Relaxed point defects in MgCrN2 (R-3m)

Each is one defect in a periodic cell, named by the atoms that it adds and removes. Nearby atoms may have rearranged, and its site needn't be the most stable one. Unless it was free, the lattice is the bulk crystal's, which may come from another functional.

One N vacancy (Cr20Mg20N39, net moment 43 μB), relaxed in r2SCAN+rVV10:
79
Lattice="7.3679 -0.8345 -4.9044 -7.3679 -0.8345 -4.9044 0 10.1093 -0.0162" pbc="T T T"
N 1.466 -0.823 -8.515
N -1.474 4.219 -8.519
N 1.463 4.232 -8.473
N -0.008 6.756 -8.486
N -1.474 -0.78 -8.378
N -0.045 1.67 -8.378
Cr -3.163 -0.107 -7.502
Cr 0.216 -0.107 -7.502
Cr -1.474 2.77 -7.493
Cr 1.485 2.571 -7.369
Cr 2.966 5.093 -7.369
Cr -1.474 7.573 -7.379
Cr 3.016 0.048 -7.296
Cr -2.976 5.104 -7.339
Cr 0.029 5.104 -7.339
Cr 1.486 7.557 -7.337
N -4.367 0.847 -6.257
N 1.42 0.847 -6.257
N -2.909 3.34 -6.255
N -0.039 3.34 -6.255
N 2.938 8.438 -6.266
N -2.918 8.5 -6.269
N -0.029 8.5 -6.269
N 4.41 0.851 -6.227
N 2.948 3.395 -6.24
N -4.406 5.924 -6.243
N -1.474 5.904 -6.245
N 1.459 5.924 -6.243
N 4.427 5.901 -6.246
Mg 4.443 9.234 -4.968
Mg -4.393 -0.833 -4.916
Mg 1.446 -0.833 -4.916
Mg -5.885 1.733 -4.935
Mg 2.938 1.733 -4.935
Mg 5.894 1.676 -4.866
Mg -4.431 4.236 -4.904
Mg -1.474 4.206 -4.924
Mg 1.484 4.236 -4.904
Mg 4.39 4.221 -4.939
Mg -2.938 6.739 -4.909
Mg -0.009 6.739 -4.909
Mg -5.898 6.757 -4.899
Mg 2.951 6.757 -4.899
Mg 5.894 6.759 -4.932
Mg -3.037 1.744 -4.837
Mg 0.089 1.744 -4.837
Mg -1.474 9.168 -4.83
N -2.935 0.011 -3.583
N -0.012 0.011 -3.583
N 2.955 0.011 -3.61
N -4.452 2.549 -3.56
N -1.474 2.515 -3.609
N 1.505 2.549 -3.56
N -2.955 5.05 -3.574
N 0.007 5.05 -3.574
N 2.957 5.066 -3.569
N -1.474 7.53 -3.565
N -4.432 7.605 -3.581
N 1.485 7.605 -3.581
N 4.429 7.59 -3.582
N 4.466 2.504 -3.473
Cr -1.474 0.84 -2.512
Cr -2.927 3.386 -2.453
Cr -0.02 3.386 -2.453
Cr 2.936 3.406 -2.464
Cr -1.474 5.821 -2.492
Cr 1.455 5.927 -2.465
Cr 1.404 0.883 -2.391
Cr -2.962 8.356 -2.442
Cr 0.015 8.356 -2.442
Cr 2.934 8.392 -2.433
N -1.474 9.253 -1.376
N 1.482 9.272 -1.362
N 0.011 1.686 -1.322
N -1.474 4.185 -1.32
N 1.473 4.229 -1.336
N -0.006 6.736 -1.342
Mg -0.022 10.068 -0.063
Mg 0.031 5.056 -0.034
